Relaxed point defects in Ni8Si (I4/mmm)

Each is one defect in a periodic cell, named by the atoms that it adds and removes. Nearby atoms may have rearranged, and its site needn't be the most stable one. Unless it was free, the lattice is the bulk crystal's, which may come from another functional.

One Ni vacancy (Ni63Si8, net moment 18.2 μB), relaxed in PBEsol:
71
Lattice="7.3137 0 -6.9654 0 -7.3137 -6.9654 -7.3137 0 -6.9654" pbc="T T T"
Ni -2.43 -7.308 -17.412
Si 0.005 -7.309 -17.409
Ni 0.001 -4.887 -17.409
Ni -3.684 -6.059 -15.662
Ni -1.23 -6.094 -15.658
Ni 1.196 -6.118 -15.663
Ni 3.658 -6.091 -15.667
Ni -1.237 -3.656 -15.667
Ni 1.222 -3.656 -15.667
Ni -4.881 -7.277 -13.931
Ni -2.448 -7.291 -13.931
Ni -0.018 -4.878 -13.931
Ni 2.45 -4.864 -13.931
Ni -2.556 -4.836 -13.931
Ni 0.001 -2.418 -13.931
Ni -6.093 -6.093 -12.2
Ni -3.684 -6.059 -12.2
Ni -1.23 -6.094 -12.204
Ni 1.196 -6.118 -12.198
Ni 3.658 -6.091 -12.195
Ni 6.116 -6.102 -12.192
Si -3.661 -3.661 -12.174
Ni -1.237 -3.656 -12.195
Ni 1.222 -3.656 -12.195
Si 3.661 -3.652 -12.191
Ni -1.203 -1.203 -12.181
Ni 1.212 -1.198 -12.192
Si 0.005 -7.309 -10.452
Ni 0.001 -4.887 -10.453
Ni 2.445 -4.869 -10.456
Ni 4.864 -4.863 -10.456
Ni 2.451 -2.449 -10.456
Ni 4.867 -2.447 -10.456
Ni -2.43 -7.308 -10.45
Ni -4.869 -4.869 -10.44
Ni -2.449 -4.863 -10.44
Ni -4.863 -2.449 -10.44
Ni -2.447 -2.447 -10.44
Ni 0.006 -2.43 -10.447
Ni 2.426 0.001 -10.443
Ni -1.198 -6.102 -8.704
Ni 1.22 -6.093 -8.696
Si -3.652 -3.652 -8.705
Ni -1.211 -3.654 -8.704
Ni 1.255 -3.684 -8.697
Si 3.653 -3.661 -8.722
Ni -6.102 -1.198 -8.704
Ni -3.654 -1.211 -8.704
Ni -1.198 -1.198 -8.7
Ni 1.22 -1.23 -8.693
Ni 3.658 -1.237 -8.701
Ni 6.111 -1.203 -8.715
Si 0.015 -7.299 -6.965
Ni -2.441 -4.859 -6.965
Ni 0.036 -4.881 -6.965
Ni 2.478 -2.556 -6.965
Ni -4.859 -2.441 -6.965
Ni -2.442 -2.442 -6.965
Ni 0.022 -2.448 -6.965
Ni 4.871 -2.443 -6.965
Si -0.002 -0.002 -6.965
Ni 2.436 -0.018 -6.965
Ni 4.895 0.001 -6.965
Ni -1.211 -3.654 -5.227
Ni 1.255 -3.684 -5.234
Ni -3.654 -1.211 -5.227
Ni -1.198 -1.198 -5.23
Ni 1.22 -1.23 -5.238
Ni 3.658 -1.237 -5.23
Ni 0.006 -2.43 -3.484
Ni 2.426 0.001 -3.488

One Si vacancy (Ni64Si7, net moment 21.8 μB), relaxed in PBEsol:
71
Lattice="7.3137 0 -6.9654 0 -7.3137 -6.9654 -7.3137 0 -6.9654" pbc="T T T"
Ni 0 -4.889 -17.418
Ni -3.661 -6.087 -15.671
Ni -1.207 -6.107 -15.672
Ni 1.207 -6.107 -15.672
Ni 3.661 -6.087 -15.671
Ni -1.227 -3.653 -15.671
Ni 1.227 -3.653 -15.671
Ni -2.455 -4.858 -13.931
Ni 0 -4.874 -13.931
Ni 2.455 -4.858 -13.931
Ni 0 -2.409 -13.931
Ni -6.116 -6.116 -12.211
Ni -3.661 -6.087 -12.191
Ni -1.207 -6.107 -12.19
Ni 1.207 -6.107 -12.19
Ni 3.661 -6.087 -12.191
Ni 6.116 -6.116 -12.211
Si -3.657 -3.657 -12.188
Ni -1.227 -3.653 -12.191
Ni 1.227 -3.653 -12.191
Si 3.657 -3.657 -12.188
Ni -1.197 -1.197 -12.211
Ni 1.197 -1.197 -12.211
Ni -4.867 -4.867 -10.452
Ni 4.867 -4.867 -10.452
Ni -2.446 -2.446 -10.452
Ni 0 -2.425 -10.453
Ni 2.446 -2.446 -10.452
Ni -2.425 0 -10.453
Si 0 0 -10.474
Ni 2.425 0 -10.453
Ni -2.446 -4.867 -10.444
Ni 0 -4.889 -10.443
Ni 2.446 -4.867 -10.444
Ni -4.867 -2.446 -10.444
Ni 4.867 -2.446 -10.444
Ni -1.197 -6.116 -8.686
Ni 1.197 -6.116 -8.686
Si -3.657 -3.657 -8.708
Ni -1.227 -3.661 -8.705
Ni 1.227 -3.661 -8.705
Si 3.657 -3.657 -8.708
Ni -6.116 -1.197 -8.686
Ni -3.661 -1.227 -8.705
Ni -1.207 -1.207 -8.707
Ni 1.207 -1.207 -8.707
Ni 3.661 -1.227 -8.705
Ni 6.116 -1.197 -8.686
Ni -2.434 -4.879 -6.965
Ni 0 -4.905 -6.965
Ni 2.434 -4.879 -6.965
Ni -2.455 -2.455 -6.965
Ni 2.455 -2.455 -6.965
Ni -4.879 -2.434 -6.965
Ni 0 -2.44 -6.965
Ni 4.879 -2.434 -6.965
Ni -4.905 0 -6.965
Ni -2.44 0 -6.965
Si 0 0 -6.965
Ni 2.44 0 -6.965
Ni 4.905 0 -6.965
Ni -1.227 -3.661 -5.225
Ni 1.227 -3.661 -5.225
Ni -3.661 -1.227 -5.225
Ni -1.207 -1.207 -5.224
Ni 1.207 -1.207 -5.224
Ni 3.661 -1.227 -5.225
Ni 0 -2.425 -3.478
Ni -2.425 0 -3.478
Si 0 0 -3.457
Ni 2.425 0 -3.478
